Relaxed crystal structures

Bi3Te2S (P-3m1), relaxed in r2SCAN+rVV10:
{"group": "P-3m1", "cell": {"a": 4.317, "c": 24.045}, "sites": [["Bi", "2c", 0, 0, 0.1038], ["Bi", "2d", "1/3", "2/3", 0.2764], ["Bi", "2d", "1/3", "2/3", 0.5354], ["Te", "2c", 0, 0, 0.3502], ["Te", "2d", "1/3", "2/3", 0.8092], ["S", "2d", "1/3", "2/3", 0.0529]]}
